Relaxed surfaces of Al4CO4 (Cmc21)

Miller indices refer to the conventional cell with roughly a = 5.8 Å, b = 8.5 Å, c = 9.1 Å. A slab's termination, or an adsorbate's site, needn't be the most stable one. Unless it was free, the lattice is the bulk crystal's, which may come from another functional.

A (010) slab (16 Al, 4 C and 16 O atoms), relaxed in r2SCAN:
36
Lattice="5.7378 0 0 0 9.0947 0 0 0 23.3946" pbc="T T F"
O 0 5.341 7.382
C 2.869 7.395 7.828
Al 1.332 6.397 8.132
Al 4.405 6.397 8.132
Al 0 4.237 8.843
O 0 7.334 8.915
Al 2.869 8.68 9.137
O 1.498 4.984 9.319
O 4.24 4.984 9.319
O 0 2.683 9.662
O 1.49 0.31 10.016
O 4.248 0.31 10.016
Al 2.869 4.698 10.345
Al 0 8.346 10.324
Al 1.327 1.967 10.741
Al 4.411 1.967 10.741
C 2.869 2.984 11.267
O 2.869 6.071 11.507
O 0 1.523 11.888
C 0 7.531 12.128
Al 1.542 6.514 12.654
Al 4.196 6.514 12.654
Al 0 0.151 13.05
Al 2.869 3.799 13.07
O 1.379 4.857 13.379
O 4.359 4.857 13.379
O 2.869 7.231 13.733
O 1.371 0.437 14.076
O 4.367 0.437 14.076
Al 0 4.133 14.257
O 2.869 2.787 14.48
Al 2.869 8.784 14.551
Al 1.537 1.85 15.263
Al 4.201 1.85 15.263
C 0 2.847 15.567
O 2.869 0.793 16.012

A (010) slab with H2O added as an adsorbate (16 Al, 4 C, 2 H and 17 O atoms), relaxed in r2SCAN with the first 23 atoms held:
39
Lattice="5.7378 0 0 0 9.0947 0 0 0 23.3946" pbc="T T F"
O 0 5.341 6.132
C 2.869 7.395 6.578
Al 1.332 6.397 6.882
Al 4.405 6.397 6.882
Al 0 4.237 7.593
O 0 7.334 7.665
Al 2.869 8.68 7.887
O 1.498 4.984 8.069
O 4.24 4.984 8.069
O 0 2.683 8.412
O 1.49 0.31 8.766
O 4.248 0.31 8.766
Al 2.869 4.698 9.095
Al 0 8.346 9.074
Al 1.327 1.967 9.491
Al 4.411 1.967 9.491
C 2.869 2.984 10.017
O 2.869 6.071 10.257
O 0 1.523 10.638
C 0 7.531 10.878
Al 1.542 6.514 11.404
Al 4.196 6.514 11.404
Al 2.869 3.799 11.82
Al 0.006 0.135 11.781
O 1.393 4.838 12.114
O 4.347 4.841 12.107
O 2.867 7.282 12.449
O 1.369 0.508 12.824
O 4.382 0.511 12.821
Al 5.731 4.582 13.247
O 2.875 2.831 13.281
Al 2.879 8.808 13.27
Al 1.558 1.865 14.004
Al 4.194 1.866 14.003
O 5.641 6.106 14.114
C 0.008 2.911 14.372
O 2.876 0.812 14.769
H 0.418 6.251 14.907
H 5.732 3.318 15.391

A (010) slab with H2O added as an adsorbate (16 Al, 4 C, 2 H and 17 O atoms), relaxed in r2SCAN with the first 23 atoms held:
39
Lattice="5.7378 0 0 0 9.0947 0 0 0 23.3946" pbc="T T F"
O 0 5.341 6.132
C 2.869 7.395 6.578
Al 1.332 6.397 6.882
Al 4.405 6.397 6.882
Al 0 4.237 7.593
O 0 7.334 7.665
Al 2.869 8.68 7.887
O 1.498 4.984 8.069
O 4.24 4.984 8.069
O 0 2.683 8.412
O 1.49 0.31 8.766
O 4.248 0.31 8.766
Al 2.869 4.698 9.095
Al 0 8.346 9.074
Al 1.327 1.967 9.491
Al 4.411 1.967 9.491
C 2.869 2.984 10.017
O 2.869 6.071 10.257
O 0 1.523 10.638
C 0 7.531 10.878
Al 1.542 6.514 11.404
Al 4.196 6.514 11.404
Al 2.869 3.799 11.82
Al 0 0.141 11.856
O 1.382 4.856 12.139
O 4.355 4.855 12.137
O 2.868 7.238 12.431
O 1.37 0.378 12.94
O 4.368 0.381 12.94
Al 5.737 4.126 12.988
O 2.869 2.782 13.212
Al 2.871 8.682 13.481
Al 1.542 1.86 14.023
Al 4.195 1.86 14.025
C 0 2.869 14.328
O 2.867 0.923 14.869
O 2.906 7.507 15.015
H 2.744 6.559 15.065
H 2.789 7.962 15.858
